Relaxed point defects in Eu4Hf13N21 (C2/m)

Each is one defect in a periodic cell, named by the atoms that it adds and removes. Nearby atoms may have rearranged, and its site needn't be the most stable one. Unless it was free, the lattice is the bulk crystal's, which may come from another functional.

One N vacancy (Eu20Hf65N104, net moment 126.9 μB), relaxed in PBEsol:
189
Lattice="5.2892 -7.9478 -0.0011 5.2892 7.9478 -0.0011 -2.7316 0 28.2843" pbc="T T T"
Hf 0.004 0 -0.002
N 3.895 -3.179 0.678
N 9.171 -1.57 0.693
N 3.878 0 0.657
N 9.171 1.57 0.693
N 3.895 3.179 0.678
Hf 7.642 0 1.207
Hf 7.78 -3.162 1.511
Hf 2.487 -1.587 1.499
Hf 2.487 1.587 1.499
Hf 7.78 3.162 1.511
N 6.413 -1.555 1.85
N 6.413 1.555 1.85
N 6.391 -4.776 1.866
N 1.099 0 1.857
N 6.391 4.776 1.866
Eu 5.153 -6.329 3.327
Eu 5.048 -3.175 3.339
Eu 5.077 0 3.336
Eu 5.048 3.175 3.339
Eu 5.153 6.329 3.327
N 3.37 -4.827 3.355
N 3.355 -1.591 3.355
N 3.355 1.591 3.355
N 3.37 4.827 3.355
N 6.387 -4.774 4.848
N 6.387 4.774 4.848
N 6.406 -1.557 4.864
N 1.09 0 4.853
N 6.406 1.557 4.864
Hf 7.778 -3.163 5.179
Hf 2.479 -1.586 5.19
Hf 2.479 1.586 5.19
Hf 7.778 3.163 5.179
Hf 7.629 0 5.495
N 3.866 -6.377 6.035
N 3.881 -3.18 6.044
N 3.881 3.18 6.044
N 3.866 6.377 6.035
N 3.863 0 6.065
Hf 5.309 -4.776 6.701
Hf 5.242 -1.632 6.707
Hf -0.006 0 6.696
Hf 5.242 1.632 6.707
Hf 5.309 4.776 6.701
N 6.695 -3.191 7.393
N 1.41 -1.593 7.395
N 6.726 0 7.354
N 1.41 1.593 7.395
N 6.695 3.191 7.393
Hf 2.814 -3.179 8.213
Hf 2.822 0 8.201
Hf 2.814 3.179 8.213
Hf 8.123 -1.613 8.251
Hf 8.123 1.613 8.251
N 4.196 -4.776 8.558
N 4.208 -1.588 8.562
N 9.488 0 8.572
N 4.208 1.588 8.562
N 4.196 4.776 8.558
Eu 5.528 -3.185 10.011
Eu 0.258 -1.585 10.015
Eu 5.51 0 10.033
Eu 0.258 1.585 10.015
Eu 5.528 3.185 10.011
N 1.969 -3.181 10.086
N 7.235 -1.583 10.091
N 1.974 0 10.086
N 7.235 1.583 10.091
N 1.969 3.181 10.086
N 4.226 -4.771 11.608
N 4.225 -1.59 11.612
N -1.065 0 11.611
N 4.225 1.59 11.612
N 4.226 4.771 11.608
Hf 2.827 -3.18 11.894
Hf 8.115 -1.589 11.892
Hf 2.822 0 11.897
Hf 8.115 1.589 11.892
Hf 2.827 3.18 11.894
N 6.745 -3.179 12.833
N 1.455 -1.59 12.833
N 6.744 0 12.835
N 1.455 1.59 12.833
N 6.745 3.179 12.833
Hf 5.31 -4.769 13.363
Hf 5.31 -1.59 13.366
Hf 0.019 0 13.365
Hf 5.31 1.59 13.366
Hf 5.31 4.769 13.363
N 3.913 -6.358 14.14
N 3.915 -3.179 14.142
N 3.915 0 14.144
N 3.915 3.179 14.142
N 3.913 6.358 14.14
Hf 2.524 -4.769 14.932
Hf 2.524 -1.59 14.932
Hf 7.813 0 14.931
Hf 2.524 1.59 14.932
Hf 2.524 4.769 14.932
N 1.087 -3.179 15.45
N 1.087 0 15.45
N 1.087 3.179 15.45
N 6.377 -1.59 15.451
N 6.377 1.59 15.451
Hf 5.011 -3.179 16.405
Hf -0.278 -1.59 16.406
Hf 5.01 0 16.406
Hf -0.278 1.59 16.406
Hf 5.011 3.179 16.405
N 3.611 -4.769 16.679
N 3.611 -1.59 16.68
N 8.9 0 16.678
N 3.611 1.59 16.68
N 3.611 4.769 16.679
N 5.883 -3.179 18.2
N 0.593 -1.59 18.201
N 5.883 0 18.201
N 0.593 1.59 18.201
N 5.883 3.179 18.2
Eu 2.305 -3.179 18.297
Eu 7.594 -1.59 18.295
Eu 2.305 0 18.297
Eu 7.594 1.59 18.295
Eu 2.305 3.179 18.297
N 3.644 -4.769 19.714
N 3.645 -1.59 19.713
N -1.645 0 19.714
N 3.645 1.59 19.713
N 3.644 4.769 19.714
Hf 5.019 -3.18 20.083
Hf -0.27 -1.589 20.083
Hf 5.019 0 20.082
Hf -0.27 1.589 20.083
Hf 5.019 3.18 20.083
N 1.147 -3.18 20.886
N 6.435 -1.59 20.888
N 1.147 0 20.884
N 6.435 1.59 20.888
N 1.147 3.18 20.886
Hf 2.558 -4.769 21.58
Hf 2.557 -1.59 21.578
Hf 7.845 0 21.578
Hf 2.557 1.59 21.578
Hf 2.558 4.769 21.58
N 3.974 -6.359 22.224
N 3.975 -3.18 22.223
N 3.973 0 22.222
N 3.975 3.18 22.223
N 3.974 6.359 22.224
Hf 0.089 -3.18 23.081
Hf 5.379 -1.589 23.08
Hf 0.084 0 23.078
Hf 5.379 1.589 23.08
Hf 0.089 3.18 23.081
N 1.463 -4.77 23.42
N 1.463 -1.59 23.415
N 6.752 0 23.417
N 1.463 1.59 23.415
N 1.463 4.77 23.42
Eu 2.809 -6.363 24.917
N 4.499 -4.767 24.922
Eu 2.794 -3.184 24.916
N 4.479 -1.585 24.916
N -0.787 0 24.923
Eu 2.78 0 24.894
N 4.479 1.585 24.916
Eu 2.794 3.184 24.916
N 4.499 4.767 24.922
Eu 2.809 6.363 24.917
N 1.466 -4.776 26.439
N 1.477 -1.588 26.431
N 6.757 0 26.423
N 1.477 1.588 26.431
N 1.466 4.776 26.439
Hf 5.391 -1.611 26.724
Hf 5.391 1.611 26.724
Hf 0.084 -3.179 26.76
Hf 0.092 0 26.77
Hf 0.084 3.179 26.76
N 3.976 -3.191 27.624
N -1.31 -1.593 27.619
N 4.001 0 27.646
N -1.31 1.593 27.619
N 3.976 3.191 27.624
Hf 2.585 -4.775 28.276
Hf 2.519 -1.632 28.27
Hf 2.519 1.632 28.27
Hf 2.585 4.775 28.276
